Relaxed surfaces of Fe6CoGe (I4/mmm)

Miller indices refer to the conventional cell with roughly a = 5.7 Å, c = 5.7 Å. A slab's termination, or an adsorbate's site, needn't be the most stable one. Unless it was free, the lattice is the bulk crystal's, which may come from another functional.

A (101) slab (3 Co, 18 Fe and 3 Ge atoms, net moment 54.9 μB), relaxed in r2SCAN with the first 8 atoms held:
24
Lattice="4.993 0 0 1.735 4.6818 0 0 0 24.3808" pbc="T T F"
Co 1.523 1.06 11.166
Fe 4.019 1.06 11.166
Fe 2.39 3.401 11.166
Fe 4.887 3.401 11.166
Fe 3.152 2.193 13.214
Fe 5.648 2.193 13.214
Fe 4.019 4.534 13.214
Ge 6.516 4.534 13.214
Fe 4.111 1.035 7.023
Fe 2.399 3.495 7.023
Fe 1.617 1.125 7.164
Co 4.907 3.414 7.226
Fe 5.751 2.25 9.132
Ge 3.258 2.267 9.066
Fe 4.108 4.611 9.132
Fe 6.608 4.598 9.117
Fe 1.414 0.984 15.247
Co 4.817 3.352 15.209
Fe 3.906 1.028 15.298
Fe 2.321 3.305 15.298
Fe 5.474 2.137 17.2
Fe 3.906 4.391 17.2
Fe 6.415 4.464 17.267
Ge 2.959 2.059 17.583

A (110) slab (3 Co, 18 Fe and 3 Ge atoms, net moment 54.9 μB), relaxed in r2SCAN with the first 8 atoms held:
24
Lattice="4.993 0 0 -1.5229 4.7551 0 0 0 24.2231" pbc="T T F"
Ge 0 0 11.103
Fe 2.496 0 11.103
Fe -0.761 2.378 11.103
Co 1.735 2.378 11.103
Fe 0.868 1.189 13.12
Fe 3.364 1.189 13.12
Fe 0.106 3.566 13.12
Fe 2.603 3.566 13.12
Ge 1.735 2.378 6.86
Fe 2.496 0 7.119
Fe -0.761 2.378 7.119
Co 0 0 7.219
Fe 0.885 1.213 9.07
Fe 3.362 1.191 9.094
Fe 2.585 3.542 9.07
Fe 0.108 3.565 9.094
Co 0 0 15.115
Fe 2.496 0 15.144
Fe -0.761 2.378 15.144
Ge 1.735 2.378 15.184
Fe 0.786 1.077 17.144
Fe 3.294 1.24 17.09
Fe 0.176 3.515 17.09
Fe 2.684 3.678 17.144

A (211) slab (5 Co, 30 Fe and 5 Ge atoms, net moment 92.3 μB), relaxed in r2SCAN with the first 16 atoms held:
40
Lattice="4.993 0 0 0.2121 8.194 0 0 0 24.6724" pbc="T T F"
Fe 1.629 3.928 10.581
Fe 4.125 3.928 10.581
Ge 1.735 8.025 10.581
Fe 4.232 8.025 10.581
Fe 2.39 1.859 11.751
Fe 4.887 1.859 11.751
Fe 2.496 5.956 11.751
Co 4.993 5.956 11.751
Fe 0.761 3.886 12.921
Ge 3.258 3.886 12.921
Fe 0.868 7.983 12.921
Fe 3.364 7.983 12.921
Co 1.523 1.817 14.092
Fe 4.019 1.817 14.092
Fe 1.629 5.914 14.092
Fe 4.125 5.914 14.092
Fe 1.519 1.903 7.149
Fe 4.076 6.159 7.165
Fe 3.969 1.874 7.292
Co 1.651 6.038 7.292
Ge 0.169 4.019 7.804
Fe 2.631 3.958 8.239
Fe 2.638 8.07 8.165
Fe 5.117 8.059 8.287
Fe 0.703 1.958 9.397
Fe 0.82 5.948 9.447
Fe 3.335 6.012 9.439
Co 3.197 1.865 9.482
Fe 4.876 3.847 15.196
Fe 2.379 3.834 15.26
Ge 5.034 7.938 15.273
Fe 2.528 7.964 15.254
Co 3.255 5.868 16.424
Fe 3.155 1.776 16.486
Fe 0.634 1.855 16.456
Fe 0.745 5.786 16.48
Fe 1.653 7.918 17.428
Fe 4.27 3.863 17.471
Fe 4.136 7.838 17.61
Ge 1.787 3.777 17.702

A (112) slab (5 Co, 30 Fe and 5 Ge atoms, net moment 92.1 μB), relaxed in r2SCAN with the first 16 atoms held:
40
Lattice="4.993 0 0 0 8.0665 0 0 0 24.8389" pbc="T T F"
Fe 2.284 0 10.636
Co 4.781 0 10.636
Fe 2.284 4.033 10.636
Ge 4.781 4.033 10.636
Fe 1.417 2.017 11.825
Fe 3.913 2.017 11.825
Fe 1.417 6.05 11.825
Fe 3.913 6.05 11.825
Fe 0.549 0 13.014
Ge 3.046 0 13.014
Fe 0.549 4.033 13.014
Co 3.046 4.033 13.014
Fe 2.178 2.017 14.203
Fe 4.675 2.017 14.203
Fe 2.178 6.05 14.203
Fe 4.675 6.05 14.203
Fe 4.891 2.058 7.179
Fe 2.444 2.215 7.242
Fe 2.444 5.851 7.242
Fe 4.891 6.009 7.179
Ge 1.384 0 7.734
Fe 3.976 4.033 8.237
Fe 3.892 0 8.275
Co 1.459 4.033 8.385
Fe 0.672 1.93 9.447
Fe 0.672 6.137 9.447
Fe 3.166 2.027 9.495
Fe 3.166 6.039 9.495
Co 1.378 0 15.305
Fe 3.87 0 15.395
Ge 1.262 4.033 15.432
Fe 3.766 4.033 15.355
Fe 0.498 1.926 16.633
Fe 2.971 2.02 16.6
Fe 2.971 6.047 16.6
Fe 0.498 6.14 16.633
Co 4.626 4.033 17.455
Fe 1.794 0 17.614
Fe 2.121 4.033 17.817
Ge 4.26 0 17.872

A (413) slab (9 Co, 54 Fe and 9 Ge atoms, net moment 165.6 μB), relaxed in r2SCAN with the first 32 atoms held:
72
Lattice="4.993 0 0 -1.3109 16.9623 0 0 0 23.7505" pbc="T T F"
Fe 1.629 6.359 9.897
Fe 4.125 6.359 9.897
Fe 0.974 14.841 9.897
Ge 3.47 14.841 9.897
Fe 0.655 0.15 10.462
Fe 3.152 0.15 10.462
Co 0 8.631 10.462
Fe 2.496 8.631 10.462
Ge 1.523 2.422 11.027
Fe 4.019 2.422 11.027
Fe 0.868 10.903 11.027
Fe 3.364 10.903 11.027
Fe -0.106 4.693 11.593
Fe 2.39 4.693 11.593
Fe -0.761 13.174 11.593
Co 1.735 13.174 11.593
Fe 0.761 6.965 12.158
Ge 3.258 6.965 12.158
Fe 0.106 15.446 12.158
Fe 2.603 15.446 12.158
Fe 2.284 0.755 12.723
Co 4.781 0.755 12.723
Fe 1.629 9.236 12.723
Fe 4.125 9.236 12.723
Fe 0.655 3.027 13.289
Fe 3.152 3.027 13.289
Ge 0 11.508 13.289
Fe 2.496 11.508 13.289
Co 1.523 5.299 13.854
Fe 4.019 5.299 13.854
Fe 0.868 13.78 13.854
Fe 3.364 13.78 13.854
Fe 1.421 3.495 7.165
Fe 0.858 12.048 7.188
Fe 3.889 3.515 7.282
Co 3.453 11.994 7.288
Ge -0.055 5.844 7.387
Fe -0.643 14.191 7.604
Fe 2.435 5.703 7.724
Fe 1.847 14.217 7.748
Fe 3.376 7.967 8.238
Fe 2.627 16.565 8.173
Fe 0.872 7.98 8.304
Co 0.122 16.455 8.322
Ge 2.012 10.174 8.384
Fe 2.397 1.765 8.67
Fe -0.527 10.273 8.738
Fe -0.114 1.812 8.784
Fe 0.67 4.12 9.325
Co 3.17 4.064 9.408
Fe 2.552 12.525 9.373
Fe 0.067 12.603 9.378
Fe -0.081 7.568 14.343
Fe 2.415 7.586 14.408
Fe -0.755 16.081 14.385
Ge 1.75 16.074 14.423
Fe 1.375 1.392 15.033
Fe 3.855 1.443 15.022
Co 3.275 9.86 14.978
Fe 0.764 9.806 15.075
Fe 2.293 3.7 15.488
Fe 1.626 12.132 15.465
Fe -0.878 12.161 15.603
Ge -0.206 3.628 15.773
Fe 0.737 5.969 16
Co 0.056 14.474 15.965
Fe 3.247 5.984 16.06
Fe 2.563 14.347 16.119
Fe 4.331 8.217 16.521
Fe 3.372 16.636 16.508
Fe 0.87 16.643 16.708
Ge 1.84 8.185 16.778

A (413) slab (9 Co, 54 Fe and 9 Ge atoms, net moment 165.9 μB), relaxed in r2SCAN with the first 32 atoms held:
72
Lattice="4.993 0 0 -1.3109 16.9623 0 0 0 24.8811" pbc="T T F"
Fe 0.868 8.026 10.462
Fe 3.364 8.026 10.462
Co 0.212 16.507 10.462
Fe 2.709 16.507 10.462
Fe -0.106 1.816 11.027
Fe 2.39 1.816 11.027
Fe -0.761 10.297 11.027
Ge 1.735 10.297 11.027
Fe 0.761 4.088 11.593
Co 3.258 4.088 11.593
Fe 0.106 12.569 11.593
Fe 2.603 12.569 11.593
Fe 1.629 6.359 12.158
Fe 4.125 6.359 12.158
Fe 0.974 14.841 12.158
Ge 3.47 14.841 12.158
Fe 0.655 0.15 12.723
Fe 3.152 0.15 12.723
Co 0 8.631 12.723
Fe 2.496 8.631 12.723
Ge 1.523 2.422 13.289
Fe 4.019 2.422 13.289
Fe 0.868 10.903 13.289
Fe 3.364 10.903 13.289
Fe -0.106 4.693 13.854
Fe 2.39 4.693 13.854
Fe -0.761 13.174 13.854
Co 1.735 13.174 13.854
Fe 0.761 6.965 14.419
Ge 3.258 6.965 14.419
Fe 0.106 15.446 14.419
Fe 2.603 15.446 14.419
Fe 2.356 2.979 7.159
Co -0.055 2.912 7.284
Fe 0.875 5.109 7.594
Fe 3.361 5.141 7.75
Fe 4.162 7.465 8.172
Co 1.682 7.357 8.332
Fe 3.484 15.861 8.289
Ge 3.43 1.11 8.422
Fe 0.946 15.843 8.382
Fe 2.592 9.629 8.718
Fe 0.903 1.195 8.751
Fe 0.099 9.672 8.866
Fe 0.889 12.014 9.296
Fe 4.073 3.444 9.38
Fe 1.588 3.504 9.366
Co 3.379 11.896 9.456
Fe -0.613 14.175 9.813
Ge -0.013 5.762 9.858
Fe 2.486 5.751 9.92
Fe 1.877 14.219 9.928
Co 4.833 0.773 14.926
Fe 2.347 0.713 14.986
Fe 1.581 9.232 15.033
Fe 4.056 9.288 15.014
Fe 0.677 3.028 15.531
Fe 3.174 3.009 15.469
Fe 2.485 11.544 15.466
Ge -0.018 11.462 15.76
Fe 0.902 13.778 16.021
Co 1.541 5.301 16.105
Fe 3.404 13.816 16.068
Fe 4.024 5.233 16.188
Fe -0.096 7.539 16.527
Fe -0.791 16.128 16.589
Fe 2.395 7.521 16.711
Ge 1.697 15.988 16.92
Fe 3.99 1.392 17.099
Fe 1.51 1.412 17.175
Fe 2.591 3.64 17.646
Ge 0.102 3.602 17.904

A (312) slab (7 Co, 42 Fe and 7 Ge atoms, net moment 129.1 μB), relaxed in r2SCAN with the first 20 atoms held:
56
Lattice="4.993 0 0 1.9471 12.4704 0 0 0 24.9054" pbc="T T F"
Fe 2.496 5.218 10.915
Ge 4.993 5.218 10.915
Co 3.47 11.453 10.915
Fe 5.967 11.453 10.915
Fe 2.39 1.194 11.684
Fe 4.887 1.194 11.684
Fe 3.364 7.429 11.684
Fe 5.861 7.429 11.684
Fe 0.761 3.405 12.453
Co 3.258 3.405 12.453
Ge 1.735 9.64 12.453
Fe 4.232 9.64 12.453
Fe 1.629 5.616 13.222
Fe 4.125 5.616 13.222
Fe 2.603 11.851 13.222
Fe 5.099 11.851 13.222
Ge 1.523 1.592 13.991
Fe 4.019 1.592 13.991
Fe 2.496 7.827 13.991
Co 4.993 7.827 13.991
Fe 4.106 0.416 7.041
Fe 1.602 0.388 7.252
Ge 3.193 8.825 7.737
Fe 2.411 2.644 7.842
Co 4.917 2.505 7.989
Fe 5.7 8.783 7.974
Fe 0.875 4.781 8.555
Fe 4.352 10.949 8.6
Fe 1.833 11.014 8.555
Fe 3.362 4.792 8.692
Fe 4.247 7.076 9.299
Fe 0.737 0.75 9.403
Ge 3.228 0.766 9.366
Co 1.735 7.02 9.377
Fe 1.614 3.007 10.15
Fe 2.6 9.234 10.145
Fe 4.103 3 10.157
Fe 5.099 9.24 10.209
Fe 2.452 3.848 14.725
Fe 4.929 3.769 14.727
Fe 3.357 10.059 14.717
Fe 5.848 10.065 14.8
Fe 5.542 6.031 15.55
Fe 4.313 12.22 15.532
Co 6.807 12.276 15.456
Ge 3.003 6.096 15.931
Fe 4.119 8.307 16.19
Fe 3.158 1.989 16.28
Fe 1.621 8.284 16.266
Fe 0.635 2.005 16.393
Co 1.596 4.166 16.85
Fe 4.156 4.111 16.96
Fe 2.57 10.486 16.972
Ge 5.055 10.331 17.337
Fe 4.152 0.162 17.626
Fe 1.631 0.155 17.744

A (312) slab (7 Co, 42 Fe and 7 Ge atoms, net moment 129 μB), relaxed in r2SCAN with the first 24 atoms held:
56
Lattice="4.993 0 0 1.9471 12.4704 0 0 0 24.1364" pbc="T T F"
Fe 0.761 3.405 10.146
Co 3.258 3.405 10.146
Ge 1.735 9.64 10.146
Fe 4.232 9.64 10.146
Fe 1.629 5.616 10.915
Fe 4.125 5.616 10.915
Fe 2.603 11.851 10.915
Fe 5.099 11.851 10.915
Ge 1.523 1.592 11.684
Fe 4.019 1.592 11.684
Fe 2.496 7.827 11.684
Co 4.993 7.827 11.684
Fe 2.39 3.803 12.453
Fe 4.887 3.803 12.453
Fe 3.364 10.038 12.453
Fe 5.861 10.038 12.453
Ge 3.258 6.014 13.222
Fe 5.754 6.014 13.222
Fe 4.232 12.249 13.222
Co 6.728 12.249 13.222
Fe 0.655 1.989 13.991
Fe 3.152 1.989 13.991
Fe 1.629 8.225 13.991
Fe 4.125 8.225 13.991
Ge 2.954 0.78 6.975
Fe 0.47 0.725 7.218
Fe 4.086 7.101 7.201
Co 1.684 7.052 7.291
Fe 2.604 9.225 7.803
Fe 1.599 2.9 7.88
Fe 5.082 9.217 7.935
Fe 4.096 2.873 7.952
Ge 5.24 5.094 8.184
Fe 5.987 11.49 8.52
Fe 2.703 5.173 8.581
Co 3.477 11.44 8.608
Fe 2.39 1.175 9.39
Fe 5.796 7.371 9.413
Fe 3.313 7.46 9.424
Fe 4.889 1.173 9.462
Co 1.6 4.23 14.681
Fe 2.511 10.452 14.733
Fe 4.097 4.167 14.758
Ge 5.019 10.432 14.77
Fe 4.87 6.414 15.513
Fe 1.378 0.182 15.578
Fe 3.851 0.226 15.563
Fe 2.363 6.449 15.633
Fe 2.324 2.428 16.219
Co 3.35 8.719 16.16
Fe 5.838 8.553 16.325
Ge 4.816 2.28 16.537
Fe 0.88 4.566 16.843
Fe 6.661 10.821 16.899
Fe 3.345 4.578 16.964
Fe 4.166 10.809 17.102

A (213) slab (7 Co, 42 Fe and 7 Ge atoms, net moment 128.8 μB), relaxed in r2SCAN with the first 20 atoms held:
56
Lattice="4.993 0 0 -1.735 12.3311 0 0 0 25.027" pbc="T T F"
Fe 2.284 1.375 10.958
Co 4.781 1.375 10.958
Fe 1.417 7.541 10.958
Fe 3.913 7.541 10.958
Fe 1.417 3.583 11.736
Fe 3.913 3.583 11.736
Fe 0.549 9.749 11.736
Ge 3.046 9.749 11.736
Fe 0.549 5.791 12.513
Co 3.046 5.791 12.513
Fe -0.318 11.957 12.513
Fe 2.178 11.957 12.513
Fe 0.549 1.834 13.291
Ge 3.046 1.834 13.291
Fe -0.318 7.999 13.291
Fe 2.178 7.999 13.291
Fe -0.318 4.042 14.069
Fe 2.178 4.042 14.069
Fe -1.186 10.207 14.069
Co 1.311 10.207 14.069
Fe -0.13 2.717 7.211
Fe 2.419 2.872 7.225
Fe 3.964 4.892 7.819
Co 1.459 4.91 8.049
Fe 0.719 10.889 8.04
Fe 3.167 11.012 7.966
Ge 1.359 0.812 8.147
Fe 0.686 7.22 8.608
Fe 3.875 0.922 8.657
Fe 3.173 7.101 8.678
Fe 0.691 3.048 9.424
Fe 2.233 9.272 9.369
Fe 3.186 3.165 9.454
Co -0.263 9.295 9.481
Ge -0.165 5.342 10.128
Fe 2.319 5.361 10.209
Fe 1.434 11.484 10.228
Fe -1.054 11.571 10.165
Fe 2.156 0.031 14.839
Fe 4.661 0.082 14.808
Fe 3.769 6.232 14.815
Ge 1.262 6.254 14.886
Co 1.357 2.266 15.511
Fe 3.841 2.292 15.611
Fe 3.011 8.454 15.648
Fe 0.538 8.54 15.694
Fe 2.04 10.684 16.323
Fe 2.946 4.5 16.416
Fe 0.47 4.408 16.468
Ge -0.471 10.636 16.634
Co -0.36 6.633 16.874
Fe 0.395 0.624 17.053
Fe 2.9 0.557 17.103
Fe 2.131 6.716 17.226
Fe 1.738 2.704 17.778
Ge 4.209 2.725 18.051

A (314) slab (9 Co, 54 Fe and 9 Ge atoms, net moment 165.4 μB), relaxed in r2SCAN with the first 28 atoms held:
72
Lattice="4.993 0 0 1.5229 16.8191 0 0 0 24.4024" pbc="T T F"
Fe 1.417 8.156 10.491
Fe 3.913 8.156 10.491
Fe 2.178 16.565 10.491
Fe 4.675 16.565 10.491
Fe 2.284 2.017 11.061
Co 4.781 2.017 11.061
Ge 3.046 10.426 11.061
Fe 5.542 10.426 11.061
Fe 1.417 4.287 11.631
Fe 3.913 4.287 11.631
Fe 2.178 12.697 11.631
Fe 4.675 12.697 11.631
Co 3.046 6.557 12.201
Fe 5.542 6.557 12.201
Fe 3.807 14.967 12.201
Ge 6.304 14.967 12.201
Fe 1.417 0.418 12.771
Fe 3.913 0.418 12.771
Fe 2.178 8.828 12.771
Fe 4.675 8.828 12.771
Fe 0.549 2.689 13.341
Ge 3.046 2.689 13.341
Co 1.311 11.098 13.341
Fe 3.807 11.098 13.341
Fe 2.178 4.959 13.912
Fe 4.675 4.959 13.912
Fe 2.94 13.369 13.912
Fe 5.436 13.369 13.912
Fe 4.846 2.978 7.2
Fe 2.406 3.125 7.234
Ge 5.114 13.581 7.546
Fe 3.941 5.21 7.621
Co 1.439 5.245 7.842
Fe 2.587 13.627 7.799
Fe 5.643 7.581 8.198
Fe 3.144 7.475 8.287
Fe 3.91 15.736 8.319
Fe 6.391 15.84 8.271
Ge 1.342 1.177 8.425
Fe 2.223 9.751 8.736
Fe 3.858 1.326 8.782
Co 4.743 9.754 8.928
Fe 1.381 12.028 9.342
Fe 3.875 12.059 9.27
Fe 0.677 3.536 9.377
Fe 3.175 3.65 9.403
Ge 4.81 5.872 9.883
Fe 5.5 14.279 9.932
Fe 2.304 5.909 9.951
Co 2.993 14.296 10.023
Fe 3.783 7.218 14.437
Co 4.598 15.633 14.425
Ge 1.272 7.24 14.518
Fe 2.11 15.646 14.518
Fe 2.131 1.027 15.048
Fe 4.637 1.085 15.007
Fe 3.028 9.51 15.066
Fe 5.541 9.59 15.11
Fe 2.052 11.767 15.542
Co 1.343 3.329 15.567
Fe 3.842 3.381 15.678
Ge 4.533 11.768 15.835
Fe 2.895 5.665 16.112
Fe 6.208 14.041 16.139
Fe 3.703 14.111 16.096
Fe 5.403 5.501 16.208
Co 4.675 7.779 16.451
Fe 5.241 16.298 16.648
Fe 2.163 7.94 16.795
Ge 2.732 16.268 17.045
Fe 0.291 1.806 17.142
Fe 2.825 1.699 17.199

A (103) slab (6 Co, 36 Fe and 6 Ge atoms, net moment 111.4 μB), relaxed in r2SCAN with the first 16 atoms held:
48
Lattice="5.7039 0 0 2.8519 9.0479 0 0 0 24.3451" pbc="T T F"
Fe 2.852 1.915 10.781
Ge 5.704 1.915 10.781
Fe 4.278 6.439 10.781
Fe 7.13 6.439 10.781
Fe 1.426 3.742 11.709
Fe 4.278 3.742 11.709
Fe 2.852 8.266 11.709
Co 5.704 8.266 11.709
Fe 1.426 1.045 12.636
Fe 4.278 1.045 12.636
Ge 2.852 5.569 12.636
Fe 5.704 5.569 12.636
Fe 2.852 2.872 13.564
Co 5.704 2.872 13.564
Fe 4.278 7.396 13.564
Fe 7.13 7.396 13.564
Ge 2.853 3.516 6.98
Fe 5.703 3.536 7.191
Fe 4.145 8.307 7.174
Fe 7.263 8.307 7.174
Fe 2.852 1.054 7.945
Fe 4.215 5.399 7.973
Fe 7.193 5.398 7.973
Co 5.704 0.962 8.18
Ge 5.704 7.221 8.817
Fe 2.852 7.286 8.938
Fe 1.445 2.813 8.958
Fe 4.259 2.813 8.958
Fe 1.464 0.066 9.86
Fe 4.24 0.065 9.861
Co 2.852 4.63 9.871
Fe 5.704 4.629 9.854
Ge 2.851 0.17 14.54
Fe 5.704 0.171 14.478
Fe 4.31 4.651 14.528
Fe 7.097 4.651 14.528
Co 2.852 6.499 15.313
Fe 1.385 2.041 15.434
Fe 4.318 2.041 15.435
Fe 5.704 6.524 15.384
Fe 2.852 3.835 16.365
Fe 4.185 8.293 16.38
Fe 7.223 8.293 16.38
Ge 5.704 3.861 16.676
Co 2.852 1.041 17.016
Fe 4.158 5.861 17.149
Fe 7.25 5.861 17.148
Fe 5.704 1.193 17.202

A (314) slab (9 Co, 54 Fe and 9 Ge atoms, net moment 165.4 μB), relaxed in r2SCAN with the first 32 atoms held:
72
Lattice="4.993 0 0 1.5229 16.8191 0 0 0 23.8323" pbc="T T F"
Fe 2.284 2.017 9.921
Co 4.781 2.017 9.921
Ge 3.046 10.426 9.921
Fe 5.542 10.426 9.921
Fe 1.417 4.287 10.491
Fe 3.913 4.287 10.491
Fe 2.178 12.697 10.491
Fe 4.675 12.697 10.491
Co 3.046 6.557 11.061
Fe 5.542 6.557 11.061
Fe 3.807 14.967 11.061
Ge 6.304 14.967 11.061
Fe 1.417 0.418 11.631
Fe 3.913 0.418 11.631
Fe 2.178 8.828 11.631
Fe 4.675 8.828 11.631
Fe 0.549 2.689 12.201
Ge 3.046 2.689 12.201
Co 1.311 11.098 12.201
Fe 3.807 11.098 12.201
Fe 2.178 4.959 12.771
Fe 4.675 4.959 12.771
Fe 2.94 13.369 12.771
Fe 5.436 13.369 12.771
Ge 1.311 7.23 13.341
Fe 3.807 7.23 13.341
Fe 2.072 15.639 13.341
Co 4.569 15.639 13.341
Fe 2.178 1.09 13.912
Fe 4.675 1.09 13.912
Fe 2.94 9.5 13.912
Fe 5.436 9.5 13.912
Fe 3.105 7.528 7.205
Fe 5.662 7.665 7.226
Fe 1.55 15.93 7.201
Fe 4.081 15.837 7.253
Ge 1.633 1.371 7.378
Fe 2.213 9.757 7.626
Fe 4.109 1.339 7.726
Co 4.697 9.786 7.819
Fe 3.939 12.135 8.198
Fe 0.637 3.508 8.287
Fe 3.107 3.593 8.259
Fe 1.438 12.032 8.278
Ge 4.58 5.745 8.436
Fe 5.51 14.274 8.733
Fe 2.107 5.884 8.79
Co 3.029 14.311 8.829
Fe 3.928 8.094 9.38
Fe 1.435 8.193 9.402
Fe 2.233 16.619 9.354
Fe 4.719 16.571 9.394
Co 1.345 3.35 14.381
Fe 2.059 11.771 14.432
Fe 3.839 3.372 14.472
Ge 4.545 11.799 14.506
Fe 2.967 5.625 15.057
Fe 5.465 5.589 15.136
Fe 1.291 14.063 15.068
Fe 3.802 14.144 15.114
Co 4.618 7.894 15.473
Fe 5.292 16.331 15.548
Fe 2.131 7.909 15.673
Ge 2.784 16.329 15.841
Fe 2.904 1.794 16.126
Fe 0.403 1.859 16.081
Fe 1.21 10.23 16.088
Fe 3.722 10.064 16.189
Co 2.961 12.327 16.451
Fe 1.752 4.008 16.592
Fe 5.438 12.478 16.789
Ge 4.224 4.052 16.861

A (213) slab (7 Co, 42 Fe and 7 Ge atoms, net moment 129 μB), relaxed in r2SCAN with the first 20 atoms held:
56
Lattice="4.993 0 0 -1.735 12.3311 0 0 0 25.027" pbc="T T F"
Ge -0.212 5.333 10.958
Fe 2.284 5.333 10.958
Fe -1.08 11.498 10.958
Fe 1.417 11.498 10.958
Fe 2.284 1.375 11.736
Co 4.781 1.375 11.736
Fe 1.417 7.541 11.736
Fe 3.913 7.541 11.736
Fe 1.417 3.583 12.513
Fe 3.913 3.583 12.513
Fe 0.549 9.749 12.513
Ge 3.046 9.749 12.513
Fe 0.549 5.791 13.291
Co 3.046 5.791 13.291
Fe -0.318 11.957 13.291
Fe 2.178 11.957 13.291
Fe 0.549 1.834 14.069
Ge 3.046 1.834 14.069
Fe -0.318 7.999 14.069
Fe 2.178 7.999 14.069
Fe 0.663 0.422 7.04
Co 3.136 0.527 7.395
Ge 1.816 8.8 7.749
Fe -0.106 2.596 7.946
Fe 2.377 2.766 7.864
Fe -0.711 8.839 7.997
Fe 3.96 4.873 8.572
Fe 0.589 10.925 8.591
Fe 3.101 11.011 8.612
Co 1.47 4.86 8.782
Fe 0.6 7.13 9.324
Ge 1.553 0.884 9.371
Fe 3.099 7.091 9.39
Fe 4.04 0.906 9.453
Fe 0.659 3.106 10.186
Fe 3.161 3.14 10.187
Fe 2.222 9.282 10.183
Co -0.273 9.295 10.261
Fe -0.34 4.012 14.799
Fe 2.152 4.107 14.835
Co 1.359 10.215 14.781
Fe -1.134 10.215 14.883
Fe 2.147 0.022 15.611
Fe 4.649 0.079 15.579
Fe 3.961 6.25 15.623
Ge 1.478 6.36 16.004
Co 1.34 2.261 16.313
Fe 0.473 8.604 16.317
Fe 3.835 2.297 16.441
Fe 2.988 8.481 16.359
Fe 0.383 4.315 17.023
Fe 2.93 4.461 17.074
Fe 1.984 10.673 17.072
Ge -0.532 10.631 17.466
Fe 2.825 0.503 17.822
Fe 0.29 0.633 17.775

A (321) slab (7 Co, 42 Fe and 7 Ge atoms, net moment 129.2 μB), relaxed in r2SCAN with the first 20 atoms held:
56
Lattice="4.993 0 0 -1.3109 12.5532 0 0 0 24.8343" pbc="T T F"
Ge 0 2.592 10.889
Fe 2.496 2.592 10.889
Fe -0.655 8.868 10.889
Fe 1.841 8.868 10.889
Fe 0.761 0.34 11.653
Co 3.258 0.34 11.653
Fe 0.106 6.617 11.653
Fe 2.603 6.617 11.653
Fe 0.868 4.365 12.417
Fe 3.364 4.365 12.417
Ge 0.212 10.642 12.417
Fe 2.709 10.642 12.417
Fe 1.629 2.114 13.181
Fe 4.125 2.114 13.181
Fe 0.974 8.39 13.181
Co 3.47 8.39 13.181
Ge 1.735 6.139 13.945
Fe 4.232 6.139 13.945
Fe 1.08 12.416 13.945
Fe 3.576 12.416 13.945
Fe 2.279 1.328 7.174
Co 4.826 1.231 7.303
Ge 1.922 11.62 7.576
Fe 0.012 5.264 7.904
Fe -0.582 11.585 7.913
Fe 2.459 5.226 8.044
Fe 0.891 3.082 8.519
Fe 3.363 3.045 8.619
Fe 2.645 9.466 8.626
Co 0.189 9.363 8.728
Ge 3.699 7.25 8.959
Fe 1.155 7.08 9.345
Fe 1.585 0.815 9.384
Fe 4.066 0.775 9.411
Fe 4.167 4.903 10.115
Fe 1.097 11.132 10.084
Co 1.67 4.791 10.185
Fe 3.579 11.125 10.158
Fe 1.83 10.174 14.643
Co 0.022 3.898 14.687
Fe 2.514 3.876 14.723
Fe -0.667 10.141 14.699
Fe 0.782 1.627 15.444
Ge 3.286 1.589 15.486
Fe 0.107 7.908 15.523
Fe 2.588 7.987 15.504
Fe 3.332 5.689 16.163
Co 0.202 11.897 16.222
Fe 0.815 5.577 16.27
Fe 2.696 11.818 16.269
Fe 4.189 3.474 16.929
Fe 1.24 9.752 16.888
Fe 1.69 3.29 16.952
Ge 3.752 9.623 17.093
Fe -0.105 1.222 17.58
Fe 2.365 1.016 17.751

A (301) slab (6 Co, 36 Fe and 6 Ge atoms, net moment 111.9 μB), relaxed in r2SCAN with the first 16 atoms held:
48
Lattice="5.7039 0 0 2.8519 9.279 0 0 0 24.0909" pbc="T T F"
Fe 1.426 2.886 10.689
Fe 4.278 2.886 10.689
Ge 2.852 7.526 10.689
Fe 5.704 7.526 10.689
Fe 2.852 1.048 11.593
Co 5.704 1.048 11.593
Fe 4.278 5.687 11.593
Fe 7.13 5.687 11.593
Fe 2.852 3.849 12.498
Ge 5.704 3.849 12.498
Fe 4.278 8.488 12.498
Fe 7.13 8.488 12.498
Fe 1.426 2.01 13.402
Fe 4.278 2.01 13.402
Fe 2.852 6.649 13.402
Co 5.704 6.649 13.402
Fe 1.321 0.916 7.129
Fe 4.383 0.918 7.13
Ge 5.704 5.714 7.061
Fe 2.852 5.701 7.159
Fe 1.413 3.839 7.943
Fe 4.291 3.838 7.944
Co 5.704 8.442 8.002
Fe 2.852 8.418 8.062
Ge 2.851 1.981 8.807
Fe 5.704 1.959 8.864
Fe 4.285 6.572 8.882
Fe 7.122 6.572 8.882
Fe 1.441 0.105 9.786
Fe 4.263 0.106 9.786
Co 2.852 4.719 9.786
Fe 5.704 4.717 9.787
Ge 2.853 0.182 14.339
Fe 5.704 0.192 14.294
Fe 4.243 4.843 14.36
Fe 7.165 4.843 14.36
Fe 5.704 2.977 15.148
Co 2.852 2.91 15.174
Fe 4.263 7.585 15.224
Fe 7.145 7.584 15.224
Fe 1.365 1.154 16.188
Fe 4.339 1.155 16.189
Fe 5.704 5.728 16.164
Ge 2.851 5.864 16.475
Fe 1.413 3.759 16.877
Fe 4.291 3.76 16.877
Fe 5.704 8.511 16.911
Co 2.852 8.584 16.855
